Relaxed point defects in Ca2Mg3ZnN4 (P-3m1)

Each is one defect in a periodic cell, named by the atoms that it adds and removes. Nearby atoms may have rearranged, and its site needn't be the most stable one. Unless it was free, the lattice is the bulk crystal's, which may come from another functional.

One N vacancy (Ca24Mg36N47Zn12, charge +3), relaxed in r2SCAN:
119
Lattice="0 -12.1079 0 -10.4857 -6.0539 0 0 0 -12.1578" pbc="T T T"
N -10.47 -10.098 -10.681
N -3.481 -10.102 -10.681
N -7.006 -16.136 -10.628
N -8.752 -13.088 -10.506
N -5.248 -13.122 -10.525
N -6.979 -10.093 -10.517
N -0.035 -10.094 -10.506
N -8.739 -7.057 -10.524
N -5.224 -7.038 -10.523
N -3.509 -4.068 -10.524
N -1.74 -1.018 -10.518
Zn -6.991 -8.08 -10.069
Zn -3.489 -2.017 -10.069
Zn -10.179 -14.304 -9.913
Mg -6.984 -14.187 -9.93
Mg -5.192 -11.086 -9.945
Mg -1.82 -11.091 -9.933
Mg -8.783 -11.042 -9.934
Mg -10.474 -8.125 -9.945
Mg -8.684 -5.022 -9.931
Mg -5.313 -5.007 -9.943
Mg -3.798 -8.324 -9.829
Mg -1.681 -4.659 -9.829
Mg -5.19 -13.15 -8.295
Mg -8.726 -13.072 -8.258
Mg -0.033 -10.124 -8.257
Mg -6.975 -10.026 -8.294
Mg -8.685 -7.095 -8.293
Mg -5.327 -7.028 -8.255
Mg -3.57 -3.98 -8.256
Mg -1.796 -1.056 -8.293
Zn -7.002 -16.139 -8.158
Zn -3.49 -10.169 -8.075
Zn -10.415 -10.057 -8.073
Mg -1.717 -7.082 -8.124
N -10.467 -14.138 -7.762
N -3.493 -8.075 -7.775
N -1.746 -5.046 -7.774
N -6.99 -14.113 -7.714
N -8.716 -11.08 -7.695
N -5.245 -11.106 -7.717
N -1.755 -11.129 -7.694
N -10.482 -8.07 -7.717
N -8.75 -5.054 -7.714
N -5.259 -5.036 -7.696
N -6.981 -8.066 -7.617
N -3.497 -2.03 -7.616
Ca -8.719 -15.148 -6.08
Ca -5.264 -15.123 -6.062
Ca -6.964 -12.098 -6.061
Ca -5.264 -9.076 -6.055
Ca -10.482 -6.086 -6.061
Ca -7.011 -6.043 -6.062
Ca -1.763 -3.011 -6.054
Ca -10.448 -12.08 -6.015
Ca -3.492 -12.149 -6.047
Ca -8.702 -9.064 -6.045
Ca -1.755 -9.128 -6.016
Ca -3.543 -6.03 -5.993
N -6.998 -16.14 -4.531
N -8.744 -13.116 -4.455
N -3.491 -10.086 -4.515
N -0.005 -10.087 -4.455
N -8.747 -7.057 -4.45
N -1.752 -7.061 -4.462
N -0.004 -4.044 -4.517
N -5.252 -13.114 -4.45
N -6.987 -10.094 -4.449
N -5.232 -7.058 -4.445
N -3.496 -4.051 -4.446
N -1.742 -1.012 -4.45
Zn -3.5 -14.125 -3.985
Zn -6.995 -8.069 -3.984
Zn -0.004 -8.072 -4.009
Mg -6.992 -14.179 -3.865
Mg -8.773 -11.074 -3.859
Mg -5.203 -11.076 -3.863
Mg -1.788 -11.083 -3.858
Mg -8.693 -5.018 -3.867
Mg -5.303 -5.012 -3.857
Mg 0.001 -2.067 -3.865
Mg -3.49 -8.121 -3.844
Mg -1.704 -5.027 -3.844
Mg -5.31 -7.097 -2.251
Mg -3.501 -3.963 -2.253
Mg -10.471 -16.086 -2.248
Mg -8.781 -13.161 -2.25
Mg -5.203 -13.145 -2.246
Mg -6.991 -10.036 -2.244
Mg -8.695 -7.085 -2.246
Mg -1.696 -7.095 -2.2
Mg -1.795 -1.037 -2.245
Zn -6.996 -16.142 -2.116
Zn -10.482 -10.068 -2.144
Zn -3.513 -10.106 -2.144
N -8.733 -11.112 -1.65
N -8.746 -17.153 -1.647
N -6.995 -14.121 -1.646
N -3.497 -14.123 -1.568
N -5.254 -11.105 -1.65
N -1.736 -11.1 -1.649
N -6.996 -8.073 -1.567
N -3.493 -8.061 -1.62
N -1.757 -5.056 -1.62
N -5.238 -5.049 -1.645
N -0.002 -2.007 -1.65
N -0.005 -8.069 -1.499
Ca -8.72 -15.148 -0.058
Ca -10.356 -12.029 -0.111
Ca -1.751 -9.231 -0.114
Ca -5.25 -9.095 -0.072
Ca -3.637 -5.975 -0.123
Ca -1.74 -3.016 -0.072
Ca -5.267 -15.106 -0.019
Ca -6.96 -12.094 -0.027
Ca -3.507 -12.139 -0.032
Ca -8.718 -9.06 -0.031
Ca -10.482 -6.088 -0.027
Ca -7.029 -6.049 -0.019

One N vacancy (Ca24Mg36N47Zn12, charge +1), relaxed in r2SCAN:
119
Lattice="0 -12.1079 0 -10.4857 -6.0539 0 0 0 -12.1578" pbc="T T T"
Ca -8.754 -15.129 -12.145
N -10.48 -10.095 -10.645
N -3.488 -10.093 -10.645
N -6.99 -4.038 -10.613
N -8.764 -13.117 -10.52
N -5.252 -13.114 -10.521
N -6.989 -10.101 -10.518
N -0.016 -10.07 -10.52
N -8.746 -7.06 -10.521
N -5.213 -7.059 -10.52
N -3.485 -4.066 -10.52
N -1.74 -1.006 -10.519
Zn -6.987 -8.077 -10.067
Zn -0.073 -8.032 -10.082
Zn -3.491 -2.02 -10.068
Mg -8.697 -17.117 -9.931
Mg -7.002 -14.183 -9.929
Mg -8.792 -11.076 -9.936
Mg -5.189 -11.069 -9.934
Mg -1.796 -11.066 -9.934
Mg -3.561 -8.195 -9.889
Mg -5.288 -5.021 -9.933
Mg -1.674 -4.928 -9.889
Mg -0.001 -2.08 -9.936
Mg -8.802 -13.148 -8.3
Mg -5.195 -13.148 -8.304
Mg -6.989 -10.038 -8.302
Mg -0.006 -10.021 -8.298
Mg -8.688 -7.091 -8.304
Mg -5.295 -7.076 -8.29
Mg -3.512 -3.984 -8.29
Mg -1.793 -1.038 -8.302
Zn -6.994 -16.144 -8.167
Mg -1.694 -7.095 -8.183
Zn -10.458 -10.082 -8.124
Zn -3.487 -10.12 -8.126
N -8.751 -17.156 -7.723
N -6.996 -14.117 -7.722
N -8.73 -11.107 -7.715
N -5.244 -11.104 -7.716
N -1.736 -11.104 -7.714
N -10.483 -8.069 -7.716
N -3.496 -8.073 -7.724
N -5.238 -5.049 -7.712
N -1.75 -5.046 -7.724
N -10.483 -14.128 -7.579
N -6.985 -8.073 -7.628
N -3.494 -2.023 -7.626
Ca -8.735 -15.139 -6.076
Ca -5.25 -15.137 -6.081
Ca -6.993 -12.112 -6.089
Ca -3.492 -12.125 -6.068
Ca 0 -12.105 -6.088
Ca -8.722 -9.075 -6.068
Ca -5.248 -9.081 -6.069
Ca -6.994 -6.049 -6.08
Ca -1.751 -3.024 -6.071
Ca -10.467 -12.108 -6.043
Ca -1.737 -9.102 -6.043
Ca -3.514 -6.044 -6.047
N -10.484 -10.089 -4.512
N -3.496 -10.093 -4.512
N -6.99 -4.036 -4.536
N -8.732 -13.115 -4.439
N -5.25 -13.119 -4.448
N -6.989 -10.094 -4.446
N 0.001 -10.1 -4.436
N -8.742 -7.058 -4.449
N -5.234 -7.057 -4.438
N -1.756 -7.06 -4.439
N -3.496 -4.048 -4.439
N -1.744 -1.01 -4.445
Zn -3.497 -14.125 -3.996
Zn -6.994 -8.073 -3.997
Zn -0.001 -8.073 -3.986
Mg -6.985 -14.185 -3.862
Mg -8.774 -11.075 -3.852
Mg -5.208 -11.082 -3.868
Mg -1.789 -11.083 -3.853
Mg -10.484 -8.112 -3.866
Mg -3.492 -8.123 -3.852
Mg -8.684 -5.022 -3.864
Mg -5.298 -5.014 -3.851
Mg -1.702 -5.025 -3.852
Mg -10.464 -16.098 -2.238
Mg -8.767 -13.158 -2.241
Mg -5.195 -13.144 -2.231
Mg -6.99 -10.033 -2.228
Mg -8.692 -7.093 -2.231
Mg -5.31 -7.099 -2.238
Mg -1.698 -7.095 -2.212
Mg -3.496 -3.961 -2.24
Mg -1.797 -1.041 -2.226
Zn -6.999 -16.14 -2.086
Zn -3.517 -10.104 -2.13
Zn -0.001 -4.012 -2.13
N -6.984 -14.121 -1.639
N -8.731 -11.106 -1.645
N -5.257 -11.106 -1.647
N -1.738 -11.103 -1.645
N -3.499 -8.064 -1.632
N -8.74 -5.055 -1.64
N -1.758 -5.052 -1.633
N -5.233 -5.05 -1.635
N -0.001 -2.005 -1.645
N -10.48 -14.129 -1.542
N -3.497 -14.123 -1.545
N -6.995 -8.075 -1.545
Ca -10.396 -12.049 -0.092
Ca -1.754 -9.185 -0.092
Ca -3.586 -6.004 -0.09
Ca -5.257 -15.116 -0.002
Ca -6.971 -12.102 -0.006
Ca -3.501 -12.125 -0.009
Ca -8.726 -9.073 -0.009
Ca -5.237 -9.08 -0.017
Ca -10.48 -6.078 -0.006
Ca -7.014 -6.053 -0.002
Ca -1.746 -3.036 -0.019

One N vacancy (Ca24Mg36N47Zn12, charge -1), loosely relaxed in r2SCAN:
119
Lattice="0 -12.1079 0 -10.4857 -6.0539 0 0 0 -12.1578" pbc="T T T"
Ca -5.265 -15.112 -12.156
Ca -3.485 -12.093 -12.151
Ca -8.749 -9.1 -12.152
Ca -7.022 -6.049 -12.155
Ca -1.766 -3.062 -12.15
Ca -8.748 -15.13 -12.108
Ca -6.988 -12.105 -12.143
Ca -5.223 -9.048 -12.15
Ca -0.003 -0.006 -12.142
N -3.471 -10.049 -10.607
N -0.024 -4.08 -10.607
N -6.981 -4.043 -10.602
N -10.428 -16.186 -10.533
N -8.67 -13.147 -10.535
N -5.237 -13.087 -10.516
N -1.736 -13.106 -10.515
N -6.995 -10.107 -10.516
N -8.765 -7.082 -10.516
N -5.275 -7.06 -10.525
N -3.514 -4.014 -10.526
Zn -3.493 -14.111 -10.082
Zn -7.006 -8.083 -10.084
Zn -0.05 -8.042 -10.076
Mg -3.456 -8.037 -9.968
Mg -1.757 -5.099 -9.968
Mg -6.967 -14.178 -9.922
Mg -8.792 -11.121 -9.936
Mg -5.181 -11.046 -9.931
Mg -1.758 -11.043 -9.936
Mg -8.683 -5.039 -9.919
Mg -5.279 -5.026 -9.94
Mg -0.016 -2.101 -9.932
Mg -10.467 -16.036 -8.282
Mg -8.824 -13.19 -8.283
Mg -5.184 -13.131 -8.308
Mg -1.792 -13.134 -8.31
Mg -7 -10.046 -8.312
Mg -8.698 -7.109 -8.307
Mg -5.29 -7.101 -8.321
Mg -3.487 -3.978 -8.321
Zn -3.463 -10.054 -8.181
Mg -1.575 -7.164 -8.197
Zn -0.015 -4.084 -8.18
Zn -6.988 -4.039 -8.172
N -6.975 -14.119 -7.715
N -8.733 -11.124 -7.719
N -5.235 -11.087 -7.72
N -1.724 -11.094 -7.719
N -3.469 -8.048 -7.725
N -8.738 -5.064 -7.714
N -5.229 -5.055 -7.719
N -1.756 -5.082 -7.725
N -0.007 -2.033 -7.72
N -6.991 -8.084 -7.614
N -3.487 -2.014 -7.613
N -10.424 -14.163 -7.336
Ca -10.484 -18.151 -6.091
Ca -7 -12.119 -6.092
Ca -3.488 -12.089 -6.096
Ca -8.752 -9.098 -6.095
Ca -5.24 -9.083 -6.097
Ca -6.989 -6.058 -6.097
Ca -3.492 -6.058 -6.118
Ca -5.241 -3.029 -6.096
Ca -1.745 -3.031 -6.097
Ca -8.718 -15.148 -6.038
Ca -10.454 -12.124 -6.017
Ca -1.719 -9.103 -6.017
N -6.994 -16.144 -4.535
N -3.5 -10.091 -4.532
N -5.253 -7.06 -4.466
N -3.503 -4.032 -4.466
N -0.002 -4.034 -4.53
N -8.718 -13.107 -4.403
N -5.249 -13.107 -4.45
N -1.742 -13.11 -4.443
N -6.995 -10.1 -4.443
N 0.001 -10.113 -4.404
N -8.752 -7.064 -4.449
N -1.761 -7.057 -4.431
Zn -3.495 -14.107 -4.024
Zn -7.009 -8.083 -4.023
Zn 0 -8.073 -3.968
Mg -6.977 -14.179 -3.85
Mg -5.206 -11.071 -3.866
Mg -3.505 -8.114 -3.866
Mg -5.296 -5.016 -3.883
Mg -1.717 -5.018 -3.866
Mg -0.006 -2.066 -3.865
Mg -8.781 -11.068 -3.84
Mg -1.798 -11.079 -3.842
Mg -8.688 -5.032 -3.849
Mg -5.336 -7.1 -2.264
Mg -3.511 -3.939 -2.264
Mg -10.477 -16.098 -2.212
Mg -8.774 -13.15 -2.212
Mg -5.192 -13.134 -2.222
Mg -6.984 -10.028 -2.212
Mg -8.698 -7.099 -2.22
Mg -1.722 -7.079 -2.205
Mg -1.799 -1.047 -2.211
Zn -7.008 -16.135 -2.093
Zn -3.519 -10.081 -2.111
Zn -0.02 -4.021 -2.11
N -3.536 -8.061 -1.685
N -5.261 -5.036 -1.683
N -1.78 -5.017 -1.684
N -6.979 -14.113 -1.641
N -8.738 -11.095 -1.638
N -5.254 -11.103 -1.641
N -1.753 -11.102 -1.638
N -8.746 -5.062 -1.639
N -0.003 -2.008 -1.641
N -3.503 -14.115 -1.532
N -7.005 -8.073 -1.532
N -0.006 -8.07 -1.549
Ca -3.638 -5.974 -0.151
Ca -10.464 -12.092 -0.038
Ca -1.752 -9.107 -0.037

One Ca vacancy (Ca23Mg36N48Zn12, charge -2), loosely relaxed in r2SCAN:
119
Lattice="0 -12.1079 0 -10.4857 -6.0539 0 0 0 -12.1578" pbc="T T T"
Ca -8.784 -15.22 -12.156
N -3.453 -10.113 -10.616
N -10.482 -10.044 -10.618
N -7.026 -4.059 -10.613
N -8.733 -13.079 -10.528
N -5.276 -13.134 -10.522
N -6.958 -10.113 -10.523
N -5.207 -7.08 -10.526
N -1.751 -7.024 -10.523
N -3.525 -4.058 -10.524
N 0.001 -9.99 -10.438
N -8.65 -7.115 -10.435
N -1.834 -1.06 -10.439
Zn -10.484 -14.079 -10.073
Zn -6.948 -8.097 -10.073
Zn -3.533 -2.043 -10.076
Mg -5.169 -11.094 -9.953
Mg -1.68 -11.138 -10.011
Mg -3.463 -8.136 -9.951
Mg -8.801 -5.083 -10.017
Mg -1.704 -4.985 -9.952
Mg 0.001 -1.944 -10.014
Mg -7.02 -14.19 -9.949
Mg -8.776 -11.041 -9.95
Mg -5.31 -5.042 -9.949
Mg -5.209 -13.16 -8.305
Mg -8.786 -13.121 -8.31
Mg -6.968 -10.043 -8.306
Mg 0.001 -10 -8.299
Mg -8.658 -7.11 -8.295
Mg -5.271 -7.106 -8.309
Mg -1.694 -7.069 -8.305
Mg -3.514 -3.988 -8.307
Mg -1.823 -1.054 -8.3
Zn -3.442 -10.12 -8.214
Zn -10.483 -10.03 -8.209
Zn -7.041 -4.067 -8.215
N -7.006 -14.124 -7.731
N -8.725 -11.087 -7.729
N -5.234 -11.115 -7.733
N -1.722 -11.113 -7.705
N -3.476 -8.071 -7.731
N -8.76 -5.059 -7.711
N -5.246 -5.062 -7.73
N -1.756 -5.032 -7.733
N 0.001 -1.992 -7.705
N -10.481 -14.092 -7.588
N -6.957 -8.089 -7.586
N -3.52 -2.036 -7.583
Ca -8.735 -15.139 -6.081
Ca -6.984 -12.108 -6.08
Ca -3.495 -12.107 -6.08
Ca -8.734 -9.078 -6.079
Ca -5.239 -9.083 -6.079
Ca -1.745 -9.08 -6.08
Ca -10.48 -6.053 -6.079
Ca -6.993 -6.054 -6.081
Ca -3.492 -6.056 -6.079
Ca 0 -6.055 -6.079
Ca -5.241 -3.026 -6.082
Ca -1.746 -3.03 -6.079
N -10.482 -10.124 -4.573
N -3.52 -10.073 -4.575
N -6.958 -4.019 -4.58
N -10.483 -16.17 -4.453
N -8.76 -7.049 -4.452
N -1.723 -0.997 -4.456
N -8.724 -13.131 -4.432
N -5.235 -13.102 -4.428
N -7.005 -10.093 -4.43
N -1.756 -7.076 -4.428
N -5.248 -7.047 -4.432
N -3.478 -4.04 -4.43
Zn -10.482 -14.186 -3.947
Mg -6.967 -14.176 -3.854
Mg -8.786 -11.095 -3.854
Mg -5.208 -11.057 -3.855
Mg -1.822 -11.055 -3.862
Mg -10.483 -8.162 -3.861
Mg -3.514 -8.12 -3.855
Zn -7.04 -8.042 -3.942
Mg -8.656 -4.999 -3.863
Mg -5.273 -5.004 -3.853
Mg -1.694 -5.039 -3.854
Zn -3.442 -1.99 -3.949
Mg -8.776 -13.176 -2.212
Mg -5.171 -13.123 -2.208
Mg -7.019 -10.027 -2.21
Mg -5.309 -7.067 -2.212
Mg -1.706 -7.123 -2.208
Mg -3.464 -3.973 -2.211
Mg -1.68 -0.971 -2.15
Mg -10.484 -16.22 -2.145
Zn -10.484 -10.137 -2.088
Zn -3.534 -10.066 -2.085
Mg -8.803 -7.024 -2.145
Zn -6.949 -4.012 -2.083
N -1.833 -11.049 -1.722
N -10.484 -8.172 -1.722
N -8.649 -4.995 -1.724
N -6.959 -14.105 -1.636
N -8.732 -11.138 -1.636
N -5.275 -11.084 -1.64
N -3.524 -8.051 -1.637
N -1.749 -5.083 -1.637
N -5.208 -5.03 -1.635
N -10.482 -14.172 -1.545
N -7.026 -8.049 -1.55
N -3.451 -1.996 -1.547
Ca -6.985 -12.107 -0.001
Ca -3.402 -12.108 -0.002
Ca -1.697 -9.161 0
Ca -5.241 -9.084 -0.001
Ca -8.781 -8.998 -0.004
Ca -7.086 -6.056 0.001
Ca -3.491 -6.055 -0.001
Ca 0 -6.054 -0.002
Ca -5.239 -3.024 -0.002
Ca -1.698 -2.948 -0.004

One Mg vacancy (Ca24Mg35N48Zn12, charge -2), relaxed in r2SCAN:
119
Lattice="0 -12.1079 0 -10.4857 -6.0539 0 0 0 -12.1578" pbc="T T T"
Ca -8.81 -15.091 -12.06
Ca -1.727 -9.06 -12.124
Ca -5.181 -9.041 -12.09
Ca -3.462 -6.074 -12.145
Ca -0.007 -6.082 -12.124
Ca -1.749 -3.099 -12.09
N -1.755 -7.059 -10.748
N -6.98 -4.043 -10.614
N -8.717 -13.102 -10.505
N -5.244 -13.107 -10.528
N -1.747 -13.111 -10.517
N -6.996 -10.093 -10.519
N -3.49 -10.063 -10.547
N -0.002 -10.116 -10.506
N -8.747 -7.066 -10.528
N -5.227 -7.061 -10.502
N -3.489 -4.051 -10.503
N -0.021 -4.055 -10.547
Zn -3.497 -14.115 -10.085
Zn -7.001 -8.075 -10.086
Mg -6.968 -14.187 -9.946
Mg -8.791 -11.079 -9.918
Mg -5.215 -11.074 -9.938
Mg -1.791 -11.063 -9.917
Mg -8.675 -5.034 -9.945
Mg -5.27 -5.03 -9.923
Mg -0.006 -2.056 -9.938
Zn -0.206 -7.952 -9.784
Mg -3.296 -8.028 -9.749
Mg -1.686 -5.24 -9.746
Mg -10.433 -16.136 -8.324
Mg -8.718 -13.167 -8.323
Mg -5.193 -13.141 -8.292
Mg -1.8 -13.13 -8.291
Mg -7.007 -10.038 -8.294
Mg -8.692 -7.094 -8.29
Mg -5.343 -7.139 -8.322
Mg -3.479 -3.912 -8.322
Zn -3.566 -10.113 -8.206
Zn -6.975 -4.046 -8.169
Zn -0.015 -3.964 -8.203
N -10.35 -14.205 -7.655
N -6.947 -14.136 -7.722
N -8.74 -11.107 -7.72
N -5.295 -11.133 -7.714
N -1.741 -11.093 -7.72
N -10.481 -8.011 -7.714
N -8.708 -5.077 -7.72
N -5.219 -5.059 -7.731
N -3.502 -14.083 -7.604
N -3.657 -8.152 -7.643
N -7.032 -8.089 -7.604
N -1.759 -4.865 -7.64
Ca -1.768 -8.967 -6.32
Ca -3.396 -6.113 -6.327
Ca -0.108 -6.095 -6.321
Ca -8.725 -15.142 -6.101
Ca -7.004 -12.118 -6.067
Ca -3.494 -12.079 -6.077
Ca 0.001 -12.093 -6.066
Ca -8.764 -9.094 -6.076
Ca -5.254 -9.089 -6.074
Ca -6.969 -6.068 -6.076
Ca -5.222 -3.038 -6.076
Ca -1.745 -3.011 -6.074
N -3.512 -10.094 -4.531
N -1.748 -7.062 -4.484
N -6.968 -4.05 -4.546
N -0.005 -4.02 -4.531
N -10.459 -16.154 -4.443
N -8.717 -13.135 -4.442
N -5.249 -13.11 -4.428
N -1.739 -13.088 -4.426
N -7.011 -10.112 -4.429
N -8.747 -7.06 -4.428
N -5.256 -7.074 -4.428
N -3.492 -4.019 -4.429
Zn -0.007 -8.069 -4.08
Zn -3.489 -14.115 -3.994
Zn -6.997 -8.082 -3.994
Mg -6.983 -14.196 -3.857
Mg -8.819 -11.101 -3.881
Mg -1.786 -11.028 -3.881
Mg -3.483 -8.115 -3.912
Mg -8.674 -5.017 -3.856
Mg -5.256 -5.038 -3.877
Mg -1.705 -5.034 -3.911
Mg -5.202 -11.07 -3.846
Mg -0.004 -2.068 -3.846
Mg -10.472 -16.071 -2.228
Mg -8.796 -13.165 -2.228
Mg -5.191 -13.147 -2.214
Mg -1.796 -13.138 -2.21
Mg -6.997 -10.038 -2.213
Mg -8.686 -7.092 -2.212
Mg -5.285 -7.105 -2.23
Mg -1.685 -7.099 -2.224
Mg -3.48 -3.978 -2.231
Zn -6.993 -16.143 -2.073
Zn -3.491 -10.074 -2.098
Zn -0.013 -4.047 -2.098
N -3.49 -8.063 -1.662
N -1.753 -5.053 -1.661
N -6.985 -14.119 -1.638
N -8.732 -11.112 -1.637
N -5.246 -11.106 -1.628
N -1.734 -11.098 -1.636
N -10.481 -8.066 -1.629
N -8.742 -5.052 -1.636
N -5.234 -5.05 -1.64
N -10.48 -14.13 -1.52
N -6.99 -8.075 -1.518
N -3.493 -2.017 -1.518
Ca -7 -12.11 -0.004
Ca -3.489 -12.097 -0.001
Ca -0.004 -12.102 -0.004
Ca -8.747 -9.092 -0.001
Ca -6.978 -6.051 -0.006
Ca -5.241 -3.039 -0.005

One Zn vacancy (Ca24Mg36N48Zn11, charge -2), loosely relaxed in r2SCAN:
119
Lattice="0 -12.1079 0 -10.4857 -6.0539 0 0 0 -12.1578" pbc="T T T"
Ca -8.854 -15.071 -11.915
Ca -1.636 -9.018 -11.918
Ca 0 -6.186 -11.919
N -7.005 -16.138 -10.57
N -8.575 -13.025 -10.58
N -0.002 -10.28 -10.58
N -3.484 -10.084 -10.571
N -1.911 -6.971 -10.579
N -0.001 -4.052 -10.573
N -5.207 -13.098 -10.519
N -6.955 -10.066 -10.516
N -8.739 -7.107 -10.518
N -5.284 -7.046 -10.519
N -3.532 -4.014 -10.518
N -1.751 -1.054 -10.519
Zn -6.993 -8.072 -10.095
Zn -3.496 -2.019 -10.096
Mg -6.943 -14.129 -9.935
Mg -8.716 -11.059 -9.938
Mg -5.192 -11.071 -9.935
Mg -1.774 -11.142 -9.937
Mg -3.544 -8.074 -9.936
Mg -8.715 -5.087 -9.936
Mg -5.294 -5.018 -9.935
Mg -1.771 -5.005 -9.937
Mg -0.002 -2.08 -9.937
Mg -8.922 -13.224 -8.465
Mg -0.002 -9.882 -8.465
Mg -1.568 -7.17 -8.465
Mg -5.177 -13.139 -8.295
Mg -6.976 -10.021 -8.293
Mg -8.689 -7.112 -8.293
Mg -5.311 -7.085 -8.295
Mg -3.513 -3.968 -8.294
Mg -1.801 -1.058 -8.294
Zn -7.012 -16.133 -8.22
Zn -3.477 -10.08 -8.219
Zn -0.001 -4.061 -8.221
N -8.756 -17.157 -7.743
N -6.997 -14.112 -7.743
N -8.729 -11.114 -7.745
N -5.249 -11.103 -7.72
N -1.731 -11.103 -7.744
N -3.491 -8.059 -7.743
N -1.759 -5.06 -7.744
N -5.239 -5.049 -7.721
N -0.002 -2.015 -7.721
N -6.991 -8.072 -7.588
N -3.496 -2.019 -7.589
N -0.001 -8.073 -7.466
Ca -8.751 -15.131 -6.119
Ca -5.265 -15.143 -6.088
Ca -7.04 -12.136 -6.137
Ca -3.49 -12.089 -6.087
Ca -0.001 -12.054 -6.136
Ca -8.753 -9.098 -6.088
Ca -5.223 -9.089 -6.087
Ca -1.737 -9.076 -6.118
Ca -3.449 -6.084 -6.137
Ca 0 -6.069 -6.117
Ca -6.997 -6.033 -6.087
Ca -1.734 -3.044 -6.089
N -7 -16.139 -4.57
N -3.488 -10.086 -4.57
N -0.002 -4.045 -4.572
N -8.739 -13.118 -4.422
N -5.25 -13.112 -4.442
N -6.989 -10.099 -4.439
N -0.001 -10.093 -4.422
N -8.749 -7.063 -4.442
N -5.239 -7.058 -4.44
N -1.75 -7.063 -4.422
N -3.5 -4.046 -4.439
N -1.74 -1.01 -4.441
Zn -6.992 -8.073 -4.018
Zn -0.001 -8.075 -4.018
Zn -3.496 -2.02 -4.018
Mg -8.7 -17.117 -3.854
Mg -7.005 -14.179 -3.853
Mg -8.792 -11.086 -3.855
Mg -5.175 -11.061 -3.859
Mg -1.786 -11.064 -3.854
Mg -3.483 -8.125 -3.853
Mg -5.313 -5.008 -3.858
Mg -1.696 -5.032 -3.854
Mg -0.001 -2.098 -3.858
Mg -8.808 -13.158 -2.167
Mg -5.188 -13.137 -2.233
Mg -6.981 -10.033 -2.231
Mg -0.001 -10.014 -2.166
Mg -8.694 -7.103 -2.231
Mg -5.3 -7.084 -2.232
Mg -1.68 -7.105 -2.167
Mg -3.508 -3.979 -2.23
Mg -1.793 -1.05 -2.232
Zn -7.05 -16.109 -2.026
Zn -3.437 -10.057 -2.027
Zn -0.001 -4.104 -2.027
N -8.712 -11.1 -1.651
N -1.735 -11.126 -1.65
N -8.75 -5.071 -1.651
N -1.775 -5.046 -1.651
N -6.976 -14.103 -1.65
N -5.221 -11.087 -1.648
N -3.511 -8.05 -1.65
N -5.266 -5.034 -1.646
N 0 -2.046 -1.645
N -6.991 -8.073 -1.533
N -3.496 -2.019 -1.534
N 0 -8.075 -1.439
Ca -5.258 -15.129 -0.009
Ca -6.991 -12.107 -0.007
Ca -3.482 -12.1 -0.01
Ca -8.738 -9.101 -0.01
Ca -5.23 -9.075 -0.009
Ca -3.496 -6.056 -0.005
Ca -7.006 -6.047 -0.009
Ca -1.75 -3.045 -0.01
Ca -0.001 -0.001 -0.007
